Relaxed structures from a DFT study of the Σ9 (111)/(-1-15)[1-10] asymmetric tilt grain boundary in rock-salt TaC

They can include metastable forms and reference structures, such as a clean host or a free molecule. Learned potentials proposed many of the starting structures, and made any amorphous part.

One form of the boundary (30 C and 30 Ta atoms), relaxed in r2SCAN:
60
Lattice="3.155 0 0 1.5775 8.197 0.0012 0 0.9461 26.4162" pbc="T T T"
C 0.789 4.098 0
C 2.366 6.84 0.013
Ta 0.789 2.253 1.328
Ta 2.366 4.996 1.31
Ta 3.944 7.742 1.343
C 2.366 3.159 2.549
C 0.789 0.445 2.605
C 3.944 5.949 2.566
Ta 0.789 4.13 3.73
Ta 2.366 1.383 3.851
Ta 2.366 6.797 3.874
C 2.366 5.037 5.043
C 0.789 2.249 5.213
C 3.944 7.569 5.394
Ta 2.366 3.323 6.121
Ta 2.366 6.47 6.749
C 3.944 8.041 6.813
Ta 0.789 1.203 7.758
C 2.366 2.724 8.141
Ta 0.789 4.257 8.6
C 2.366 5.782 8.869
Ta 3.944 7.233 9.367
C 0.789 0.608 9.766
Ta 2.366 2.129 10.216
C 0.789 3.642 10.672
Ta 2.366 5.173 11.043
C 3.944 6.695 11.476
Ta 2.366 8.238 11.867
C 2.366 1.531 12.386
Ta 0.789 3.043 12.794
C 2.366 4.573 13.208
Ta 3.944 6.103 13.622
C 2.366 7.616 14.03
Ta 2.366 0.909 14.549
C 0.789 2.452 14.94
Ta 2.366 3.974 15.373
C 3.944 5.505 15.744
Ta 2.366 7.018 16.2
C 3.944 8.539 16.65
Ta 0.789 1.914 17.049
C 2.366 3.365 17.547
Ta 3.944 4.89 17.816
C 2.366 6.422 18.275
Ta 3.944 7.944 18.658
C 0.789 1.106 19.603
Ta 2.366 2.677 19.667
Ta 2.366 5.824 20.295
C 0.789 1.578 21.022
C 3.944 6.898 21.203
C 2.366 4.11 21.373
Ta 2.366 2.35 22.542
Ta 2.366 7.764 22.565
Ta 3.944 5.017 22.686
C 3.944 8.702 23.811
C 0.789 3.198 23.85
C 2.366 5.988 23.867
Ta 0.789 1.405 25.073
Ta 2.366 4.151 25.106
Ta 3.944 6.894 25.088
C 2.366 2.307 26.403

One form of the boundary (33 C and 33 Ta atoms), relaxed in r2SCAN:
66
Lattice="3.155 0 0 1.5775 8.197 -0.0064 0 0.7615 28.8137" pbc="T T T"
C 0 0 0
C 1.578 2.73 0
C 3.155 5.445 0
Ta 1.578 0.926 1.26
Ta 3.155 3.654 1.257
Ta 1.578 6.363 1.277
C 3.155 1.824 2.582
C 1.578 4.545 2.591
C 3.155 7.273 2.567
Ta 1.578 2.686 3.903
Ta 3.155 5.465 3.92
Ta 1.578 8.155 3.851
C 1.578 0.891 5.153
C 3.155 3.638 5.159
C 1.578 6.373 5.198
Ta 3.155 7.361 6.327
Ta 3.155 1.855 6.437
Ta 1.578 4.541 6.391
C 1.578 2.534 7.768
C 1.578 7.906 7.901
Ta 3.155 3.726 8.691
C 1.578 5.211 8.796
Ta 3.155 6.709 9.189
C 1.578 8.4 9.294
Ta 1.578 1.547 10.197
C 3.155 3.071 10.647
Ta 1.578 4.636 11.053
C 3.155 6.152 11.358
Ta 1.578 7.64 11.771
C 1.578 0.957 12.276
Ta 3.155 2.466 12.684
C 1.578 3.995 13.162
Ta 3.155 5.539 13.539
C 1.578 7.059 13.925
Ta 3.155 8.566 14.401
C 3.155 1.877 14.89
Ta 1.578 3.397 15.275
C 3.155 4.941 15.652
Ta 1.578 6.47 16.13
C 3.155 7.979 16.539
Ta 3.155 1.296 17.043
C 1.578 2.784 17.456
Ta 3.155 4.3 17.761
C 1.578 5.865 18.167
Ta 3.155 7.389 18.617
C 3.155 0.536 19.521
Ta 1.578 2.226 19.625
C 3.155 3.725 20.018
Ta 1.578 5.21 20.123
C 3.155 1.03 20.913
C 3.155 6.402 21.046
Ta 3.155 4.395 22.424
Ta 1.578 7.081 22.378
Ta 1.578 1.575 22.487
C 3.155 2.563 23.617
C 1.578 5.298 23.656
C 3.155 8.045 23.662
Ta 1.578 3.471 24.894
Ta 3.155 6.25 24.911
Ta 3.155 0.781 24.963
C 1.578 1.663 26.248
C 3.155 4.391 26.223
C 1.578 7.112 26.233
Ta 3.155 2.573 27.537
Ta 1.578 5.282 27.557
Ta 3.155 8.01 27.555

One form of the boundary (37 C and 37 Ta atoms), relaxed in r2SCAN:
74
Lattice="3.155 0 0 1.5775 8.197 0.0022 -1.5775 2.5961 32.1619" pbc="T T T"
C 0.789 4.098 0
C 2.366 6.841 0.004
Ta 2.366 5.003 1.242
Ta 0.789 2.278 1.263
Ta 3.944 7.745 1.267
C 0.789 0.485 2.595
C 2.366 3.16 2.582
C 3.944 5.917 2.572
Ta 0.789 4.068 3.864
Ta 2.366 6.884 3.87
Ta 2.366 1.356 3.968
C 2.366 4.964 5.029
C 3.944 7.756 5.179
C 0.789 2.259 5.277
Ta 0.789 5.85 6.188
Ta 2.366 8.629 6.503
Ta 2.366 3.309 6.566
C 2.366 5.338 7.812
C 0.789 2.805 8.092
Ta 0.789 6.816 8.635
C 2.366 8.274 8.774
Ta 2.366 1.572 9.093
C 0.789 3.147 9.539
Ta 2.366 4.717 10.055
C 0.789 6.157 10.596
Ta 2.366 7.673 11.005
C 2.366 1.024 11.33
Ta 0.789 2.535 11.687
C 2.366 4.014 12.2
Ta 0.789 5.527 12.628
C 2.366 7.074 13.097
Ta 0.789 8.596 13.573
C 0.789 1.921 13.888
Ta 2.366 3.405 14.385
C 0.789 4.938 14.788
Ta 2.366 6.464 15.22
C 0.789 7.976 15.66
Ta 0.789 1.302 16.081
C 2.366 2.825 16.501
Ta 0.789 4.338 16.941
C 2.366 5.863 17.373
Ta 0.789 7.397 17.776
C 2.366 8.88 18.273
Ta 2.366 2.206 18.588
C 0.789 3.727 19.064
Ta 2.366 5.275 19.533
C 0.789 6.788 19.961
Ta 2.366 8.267 20.475
C 0.789 9.777 20.831
Ta 0.789 3.129 21.156
C 2.366 4.645 21.565
Ta 0.789 6.085 22.106
C 2.366 7.654 22.622
Ta 0.789 9.229 23.068
C 0.789 2.528 23.388
Ta 2.366 3.986 23.526
C 2.366 7.997 24.069
C 0.789 5.463 24.349
Ta 0.789 7.492 25.595
Ta 0.789 2.173 25.658
Ta 2.366 4.952 25.974
C 2.366 8.543 26.884
C -0.789 3.046 26.982
C 0.789 5.837 27.132
Ta 0.789 9.445 28.193
Ta 0.789 3.918 28.292
Ta 2.366 6.734 28.297
C -0.789 4.885 29.589
C 0.789 7.641 29.579
C 2.366 10.317 29.567
Ta -0.789 3.057 30.894
Ta 0.789 5.799 30.919
Ta 2.366 8.524 30.899
C 0.789 3.961 32.158

One form of the boundary (66 C and 66 Ta atoms), relaxed in r2SCAN:
132
Lattice="6.31 0 0.0003 1.5775 8.197 -0.0007 -0.0074 0.8814 29.0289" pbc="T T T"
C 0 0 0
C 3.155 0 0
C 1.574 2.74 -0.002
C 4.735 2.737 -0.002
C 3.154 5.457 0.002
C 6.315 5.454 0.002
Ta 1.576 0.914 1.258
Ta 4.735 0.915 1.256
Ta 6.297 3.636 1.259
Ta 3.166 3.651 1.267
Ta 1.587 6.385 1.275
Ta 4.724 6.371 1.25
C 3.153 1.823 2.581
C 6.313 1.829 2.583
C 1.579 4.554 2.586
C 4.733 4.553 2.586
C 3.157 7.282 2.579
C 6.308 7.28 2.576
Ta 1.585 2.716 3.895
Ta 4.729 2.699 3.887
Ta 3.185 5.468 3.912
Ta 6.284 5.468 3.906
Ta 1.58 8.202 3.882
Ta 4.731 8.186 3.867
C 1.579 6.386 5.055
C 1.575 0.885 5.177
C 4.734 0.886 5.177
C 3.145 3.649 5.16
C 6.319 3.635 5.167
C 4.736 6.397 5.225
Ta 3.148 1.863 6.435
Ta 6.322 1.921 6.424
Ta 4.722 4.528 6.388
Ta 1.58 4.617 6.412
Ta 3.146 7.295 6.357
Ta 6.318 7.31 6.357
C 1.571 2.55 7.799
C 4.737 2.559 7.786
C 1.577 6.488 7.768
C 4.736 7.982 7.925
C 1.574 5.294 8.641
Ta 3.171 3.716 8.736
Ta 6.287 3.732 8.732
C 4.728 5.27 8.819
C 4.728 8.469 9.313
Ta 3.171 6.84 9.368
Ta 6.289 6.843 9.37
C 1.573 8.345 9.788
Ta 1.557 1.56 10.282
Ta 4.745 1.564 10.283
C 3.153 3.138 10.726
C 6.306 3.133 10.715
Ta 1.576 4.699 11.127
Ta 4.728 4.71 11.116
C 3.158 6.204 11.484
C 6.301 6.207 11.486
Ta 1.577 7.671 11.923
Ta 4.726 7.707 11.957
C 1.573 1.028 12.375
C 4.731 1.028 12.375
Ta 6.309 2.542 12.776
Ta 3.15 2.572 12.781
C 1.574 4.071 13.239
C 4.729 4.065 13.245
Ta 3.151 5.606 13.629
Ta 6.308 5.592 13.625
C 1.574 7.116 14.082
C 4.73 7.122 14.057
Ta 1.569 0.446 14.512
Ta 6.313 8.629 14.517
C 6.308 1.96 14.947
C 3.151 1.954 14.972
Ta 1.573 3.484 15.404
Ta 4.73 3.469 15.4
C 3.153 5.011 15.784
C 6.307 5.004 15.79
Ta 4.732 6.504 16.248
Ta 1.573 6.534 16.253
C 3.151 8.048 16.654
C 6.309 8.048 16.654
Ta 3.155 1.369 17.072
Ta 6.304 1.405 17.106
C 1.581 2.869 17.542
C 4.724 2.872 17.545
Ta 3.154 4.366 17.913
Ta 6.306 4.377 17.902
C 1.576 5.943 18.314
C 4.728 5.937 18.303
Ta 3.136 7.512 18.745
Ta 6.325 7.516 18.747
C 6.309 0.73 19.241
C 3.154 0.606 19.716
Ta 1.593 2.233 19.659
Ta 4.711 2.236 19.661
C 3.154 3.805 20.21
Ta 1.594 5.344 20.297
Ta 4.711 5.359 20.293
C 6.308 3.782 20.388
C 3.145 1.094 21.104
C 3.145 6.516 21.243
C 6.31 6.526 21.23
C 6.305 2.587 21.261
Ta 3.159 4.547 22.641
Ta 6.302 4.458 22.617
Ta 1.56 7.155 22.605
Ta 4.734 7.212 22.594
Ta 1.564 1.765 22.672
Ta 4.736 1.78 22.672
C 3.146 2.679 23.804
C 1.562 5.44 23.862
C 4.736 5.426 23.869
C 3.148 8.19 23.852
C 6.307 8.19 23.852
C 6.303 2.69 23.974
Ta 6.302 0.873 25.147
Ta 1.598 3.608 25.123
Ta 4.697 3.608 25.117
Ta 3.152 6.377 25.142
Ta 6.297 6.36 25.134
Ta 3.151 0.89 25.162
C 3.149 4.523 26.443
C 6.303 4.522 26.443
C 1.569 7.246 26.445
C 4.728 7.253 26.448
C 1.574 1.795 26.453
C 4.724 1.794 26.45
Ta 3.157 2.704 27.779
Ta 6.294 2.691 27.754
Ta 1.584 5.44 27.77
Ta 4.715 5.424 27.762
Ta 3.147 8.16 27.773
Ta 6.306 8.161 27.771
